Relaxed crystal structures

Ca6PbO8 (Fm-3m), relaxed in r2SCAN:
{"group": "Fm-3m", "cell": {"a": 9.59}, "sites": [["Ca", "24d", 0, 0.25, 0.25], ["Pb", "4a", 0, 0, 0], ["O", "8c", 0.25, 0.25, 0.25], ["O", "24e", 0.2293, 0, 0]]}

Sr6PbO8 (Fm-3m), relaxed in r2SCAN:
{"group": "Fm-3m", "cell": {"a": 10.207}, "sites": [["Sr", "24d", 0, 0.25, 0.25], ["Pb", "4a", 0, 0, 0], ["O", "8c", 0.25, 0.25, 0.25], ["O", "24e", 0.219, 0, 0]]}

Sr6UO8 (Fm-3m), relaxed in r2SCAN:
{"group": "Fm-3m", "cell": {"a": 10.256}, "sites": [["Sr", "24d", 0, 0.25, 0.25], ["U", "4a", 0, 0, 0], ["O", "8c", 0.25, 0.25, 0.25], ["O", "24e", 0.2165, 0, 0]]}
